Relaxed structures from a DFT study of the etch step (*Ge)2SiCl2 → the surface without it + SiCl2(g) (SiCl2 leaving; once the site has reacted with 1 Cl2; Ge in place of three of the site's Si neighbours) on Si(100)-(2×1), with one Cl on each dimer atom

They can include metastable forms and reference structures, such as a clean host or a free molecule. Learned potentials proposed many of the starting structures, and made any amorphous part.

A slab (Cl8Ge3H16Si52), relaxed in r2SCAN+rVV10 with the first 32 atoms held:
79
Lattice="10.8715 0 0 0 10.8715 0 0 0 27.5" pbc="T T F"
H 0.805 0.805 6.004
H 6.24 0.804 6
H 1.913 1.913 6.004
H 7.35 1.914 6
H 3.523 3.523 6.004
H 8.958 3.522 6
H 4.63 4.63 6.004
H 10.068 4.632 6
H 0.804 6.24 6
H 6.241 6.241 6.004
H 1.914 7.35 6
H 7.348 7.348 6.004
H 3.522 8.958 6
H 8.959 8.959 6.004
H 4.632 10.068 6
H 10.066 10.066 6.004
Si 0 0 6.927
Si 5.436 0 6.927
Si 2.718 2.718 6.927
Si 8.154 2.718 6.927
Si 0 5.436 6.927
Si 5.436 5.436 6.927
Si 2.718 8.154 6.927
Si 8.154 8.154 6.927
Si 4.077 1.359 8.286
Si 9.513 1.359 8.286
Si 1.359 4.077 8.286
Si 6.795 4.077 8.286
Si 4.077 6.795 8.286
Si 9.513 6.795 8.286
Si 1.359 9.513 8.286
Si 6.795 9.513 8.286
Si 8.134 0.019 9.645
Si 5.482 2.671 9.63
Si 10.862 2.734 9.636
Si 2.69 5.464 9.639
Si 5.419 8.163 9.636
Si 10.865 8.16 9.633
Si 8.167 5.414 9.662
Si 2.74 10.858 9.662
Si 4.098 4.056 10.865
Si 1.364 1.387 10.955
Si 1.326 6.828 11.034
Si 6.767 6.79 10.955
Si 9.497 9.529 10.957
Si 6.811 1.342 11.094
Si 9.533 4.057 11.068
Si 4.097 9.493 11.068
Si 10.862 0.037 12.275
Si 2.76 2.774 12.251
Si 5.38 5.394 12.251
Si 8.116 8.163 12.275
Si 0.003 5.456 12.435
Si 2.698 8.151 12.435
Si 8.205 2.687 12.483
Si 5.467 10.821 12.484
Si 3.99 1.362 13.661
Si 6.792 4.163 13.66
Si 9.43 6.837 13.694
Si 1.316 9.596 13.694
Si 9.638 1.331 13.826
Ge 1.668 4.301 13.755
Ge 3.853 6.486 13.754
Si 6.823 9.387 13.826
Si 2.226 0.52 14.943
Si 7.634 5.927 14.943
Si 10.448 8.576 14.875
Si 0.645 2.363 14.979
Ge 5.316 2.838 14.977
Si 5.79 7.509 14.979
Si 8.749 10.275 15.028
Cl 6.515 1.639 16.311
Cl 4.121 4.036 16.348
Cl 0.223 7.931 16.725
Cl 2.797 0.029 16.857
Cl 0.129 2.75 16.932
Cl 8.126 5.357 16.857
Cl 5.404 8.025 16.932
Cl 8.621 10.404 17.084
